Relaxed structures: C2/m PaOBr3(001) on Pnma Nd2S3(101)

2 cells of PaOBr3(001) on 1 of Nd2S3(101), with [010] along [010]; the film is strained by +1.1% and +0.4% in the plane and −0.7% along its normal. The learned potential PET-MAD placed the film on the substrate, for up to three pairs of terminations. DFT then relaxed up to 6 Å on each side of the interface, with the rest of the substrate held and the rest of the film rigid, and the same atoms of each slab alone.

The interface (36 Br, 32 Nd, 12 O, 12 Pa and 48 S atoms), relaxed in r2SCAN+rVV10:
140
Lattice="4.0437 0 0 0 17.3179 0 0 0 67.2" pbc="T T F"
Nd 1.009 9.821 7.469
S 3.033 7.912 7.735
S 3.032 11.866 7.685
S 3.034 4.715 8.627
Nd 1.013 2.804 9.293
Nd 1.013 6.623 9.711
Nd 1.01 12.854 9.661
S 1.014 15.518 9.86
S 3.037 1.199 10.216
S 1.012 9.787 10.247
S 3.034 12.823 11.618
S 1.012 4.17 11.75
S 3.035 7.074 11.755
Nd 3.036 15.897 11.767
Nd 3.034 9.918 12.28
Nd 3.035 2.452 12.903
S 1.014 0.459 13.026
S 1.011 14.789 13.892
Nd 1.011 6.345 13.983
S 1.011 11.043 13.986
S 3.033 8.331 14.786
Nd 3.033 13.03 14.789
S 3.033 4.585 14.88
S 3.033 1.567 15.693
Nd 1.011 16.87 15.873
Nd 1.011 9.454 16.468
Nd 1.011 3.438 16.737
S 1.011 12.302 16.847
S 3.033 15.221 16.959
S 1.011 6.503 17.083
S 3.033 9.642 18.433
S 1.011 0.924 18.557
S 3.033 3.843 18.669
Nd 3.033 12.707 18.78
Nd 3.033 6.691 19.048
Nd 3.033 16.593 19.643
S 1.011 14.578 19.824
S 1.011 11.56 20.637
Nd 1.011 3.116 20.728
S 1.011 7.814 20.731
S 3.033 5.102 21.531
Nd 3.033 9.801 21.534
S 3.033 1.356 21.624
S 3.033 15.656 22.438
Nd 1.011 13.641 22.618
Nd 1.011 6.225 23.213
Nd 1.011 0.209 23.482
S 1.011 9.073 23.592
S 3.033 11.992 23.704
S 1.011 3.274 23.828
S 3.033 6.413 25.178
S 1.011 15.013 25.302
S 3.033 0.614 25.414
Nd 3.033 9.478 25.525
Nd 3.033 3.462 25.793
Nd 3.033 13.364 26.388
S 1.011 11.349 26.569
S 1.011 8.331 27.382
S 1.011 4.585 27.476
Nd 1.011 17.204 27.473
S 3.033 1.873 28.276
Nd 3.033 6.572 28.279
S 3.033 15.445 28.369
S 3.033 12.441 29.173
Nd 1.011 10.454 29.303
Nd 1.011 3.013 29.946
S 1.011 0.099 30.441
S 3.032 8.757 30.358
Nd 1.011 14.301 30.356
S 1.011 5.821 30.453
S 3.033 3.151 31.992
S 1.011 11.719 31.956
S 3.033 14.733 32.211
Nd 3.033 0.066 32.303
Nd 3.034 6.214 32.476
Nd 3.033 10.103 32.817
S 1.011 8.165 33.182
S 1.012 0.872 34.209
S 1.012 4.811 34.502
Nd 3.033 2.736 34.842
Br 1.012 14.387 35.066
Br 3.035 7.242 35.538
Br 3.034 11.381 36.218
Pa 3.034 13.98 37.127
Br 1.01 2.856 37.208
Pa 1.013 5.853 37.152
Br 3.034 16.649 37.302
O 3.034 5.405 37.934
Br 1.015 8.415 37.936
O 1.012 13.758 37.995
O 1.012 5.42 39.449
O 3.034 14.003 39.422
Br 3.026 2.542 40.197
Br 1.004 11.2 40.197
Pa 3.033 5.216 40.3
Pa 1.011 13.875 40.3
Br 3.039 7.871 40.641
Br 1.018 16.53 40.641
Br 1.012 5.088 42.434
Br 3.034 13.747 42.434
Br 1.009 1.636 43.498
Br 3.031 10.295 43.498
Br 1.003 7.53 45.305
Br 3.025 16.189 45.305
Pa 3.031 1.529 45.633
Pa 1.009 10.188 45.633
Br 3.04 4.204 45.731
Br 1.018 12.863 45.731
O 1.009 1.489 46.502
O 3.031 10.148 46.502
O 3.032 1.122 47.887
O 1.011 9.781 47.887
Br 3.026 7.062 48.65
Br 1.004 15.721 48.65
Pa 1.011 1.078 48.753
Pa 3.033 9.737 48.753
Br 1.018 3.732 49.094
Br 3.039 12.391 49.094
Br 3.034 0.95 50.886
Br 1.012 9.609 50.886
Br 1.009 6.157 51.951
Br 3.031 14.816 51.951
Br 3.025 3.392 53.758
Br 1.003 12.051 53.758
Pa 3.031 6.049 54.086
Pa 1.009 14.708 54.086
Br 1.018 0.065 54.183
Br 3.04 8.724 54.183
O 1.005 5.991 54.965
O 3.027 14.65 54.965
O 3.028 5.887 56.48
O 1.006 14.546 56.48
Br 1.008 3.137 57.169
Br 3.029 11.796 57.169
Pa 0.999 5.802 57.339
Pa 3.021 14.461 57.339
Br 1.02 8.462 57.6
Br 3.042 17.121 57.6
Br 3.03 5.612 59.528
Br 1.008 14.271 59.528

The strained slab of C2/m PaOBr3(001) alone (36 Br, 12 O and 12 Pa atoms), relaxed in r2SCAN+rVV10:
60
Lattice="4.0437 0 0 0 17.3179 0 0 0 38.4" pbc="T T F"
Br 3.038 5.703 7.008
Br 1.016 14.365 7.008
Br 1.014 2.902 8.863
Br 3.036 11.562 8.862
Pa 1.015 5.543 9.162
Pa 3.037 14.203 9.162
Br 1.016 8.199 9.281
Br 3.038 16.859 9.283
O 3.038 5.483 10.026
O 1.016 14.143 10.026
O 1.016 5.355 11.445
O 3.038 14.014 11.445
Br 3.031 2.622 12.208
Br 1.009 11.281 12.208
Pa 3.038 5.296 12.311
Pa 1.016 13.955 12.311
Br 3.044 7.951 12.652
Br 1.022 16.61 12.652
Br 1.017 5.169 14.444
Br 3.038 13.828 14.444
Br 1.013 1.716 15.509
Br 3.035 10.375 15.509
Br 1.007 7.61 17.315
Br 3.029 16.269 17.315
Pa 3.035 1.609 17.644
Pa 1.014 10.268 17.644
Br 3.044 4.284 17.741
Br 1.022 12.943 17.741
O 1.014 1.569 18.512
O 3.035 10.228 18.512
O 3.037 1.202 19.897
O 1.015 9.861 19.897
Br 3.031 7.142 20.66
Br 1.009 15.801 20.66
Pa 1.016 1.158 20.764
Pa 3.038 9.817 20.764
Br 1.022 3.812 21.105
Br 3.044 12.472 21.105
Br 3.038 1.03 22.897
Br 1.017 9.689 22.897
Br 1.013 6.237 23.961
Br 3.035 14.896 23.961
Br 3.029 3.472 25.768
Br 1.007 12.131 25.768
Pa 3.035 6.129 26.096
Pa 1.014 14.788 26.096
Br 1.022 0.145 26.194
Br 3.044 8.804 26.194
O 1.01 6.071 26.976
O 3.032 14.73 26.976
O 3.032 5.967 28.49
O 1.01 14.626 28.49
Br 1.012 3.217 29.179
Br 3.034 11.876 29.179
Pa 1.003 5.883 29.349
Pa 3.025 14.542 29.349
Br 1.025 8.543 29.61
Br 3.047 17.201 29.61
Br 3.034 5.693 31.538
Br 1.012 14.352 31.538
